Relaxed crystal structures

NaLiSnTe2 (P4/nmm), relaxed in r2SCAN+rVV10:
{"group": "P4/nmm", "origin": 2, "cell": {"a": 4.502, "c": 13.699}, "sites": [["Li", "2a", 0.75, 0.25, 0], ["Te", "2c", 0.25, 0.25, 0.1217], ["Sn", "2c", 0.25, 0.25, 0.3859], ["Te", "2c", 0.25, 0.25, 0.6055], ["Na", "2c", 0.25, 0.25, 0.8278]]}

NaCuSnTe2 (P4/nmm), relaxed in r2SCAN+rVV10:
{"group": "P4/nmm", "origin": 2, "cell": {"a": 4.442, "c": 13.336}, "sites": [["Cu", "2a", 0.75, 0.25, 0], ["Te", "2c", 0.25, 0.25, 0.1156], ["Sn", "2c", 0.25, 0.25, 0.3829], ["Te", "2c", 0.25, 0.25, 0.6106], ["Na", "2c", 0.25, 0.25, 0.8394]]}

LiTlSnTe2 (P4/nmm), relaxed in r2SCAN+rVV10:
{"group": "P4/nmm", "origin": 2, "cell": {"a": 4.542, "c": 14.844}, "sites": [["Li", "2a", 0.75, 0.25, 0], ["Te", "2c", 0.25, 0.25, 0.1113], ["Sn", "2c", 0.25, 0.25, 0.392], ["Te", "2c", 0.25, 0.25, 0.59], ["Tl", "2c", 0.25, 0.25, 0.8157]]}

La2SnTe3 (P-4m2), relaxed in PBEsol:
{"group": "P-4m2", "cell": {"a": 4.394, "c": 9.459}, "sites": [["La", "2g", 0, 0.5, 0.281], ["Sn", "1a", 0, 0, 0], ["Te", "1b", 0.5, 0.5, 0], ["Te", "2g", 0, 0.5, 0.6296]]}

La2SnTe3 (P-4m2), relaxed in r2SCAN+rVV10:
{"group": "P-4m2", "cell": {"a": 4.432, "c": 9.647}, "sites": [["La", "2g", 0, 0.5, 0.2816], ["Sn", "1a", 0, 0, 0], ["Te", "1b", 0.5, 0.5, 0], ["Te", "2g", 0, 0.5, 0.628]]}

La2SnTe3 (P-4m2), relaxed in r2SCAN:
{"group": "P-4m2", "cell": {"a": 4.458, "c": 9.709}, "sites": [["La", "2g", 0, 0.5, 0.282], ["Sn", "1a", 0, 0, 0], ["Te", "1b", 0.5, 0.5, 0], ["Te", "2g", 0, 0.5, 0.628]]}

La2SnTe3 (P21/m), relaxed in r2SCAN+rVV10:
{"group": "P2_1/m", "cell": {"a": 8.941, "b": 4.412, "c": 9.637, "beta": 90.97}, "sites": [["Sn", "2e", 0.1243, 0.25, -0.0081], ["Te", "2e", 0.6561, 0.25, -0.0054], ["La", "2e", 0.1187, 0.75, 0.2855], ["La", "2e", 0.6217, 0.75, 0.2776], ["Te", "2e", 0.13, 0.75, 0.6277], ["Te", "2e", 0.6241, 0.75, 0.6296]]}

La2SnTe3 (P42/nmc), relaxed in r2SCAN+rVV10:
{"group": "P4_2/nmc", "origin": 1, "cell": {"a": 4.435, "c": 19.266}, "sites": [["Sn", "2a", 0, 0, 0], ["Te", "2b", 0, 0, 0.5], ["La", "4d", 0, 0.5, 0.1408], ["Te", "4d", 0, 0.5, 0.3141]]}
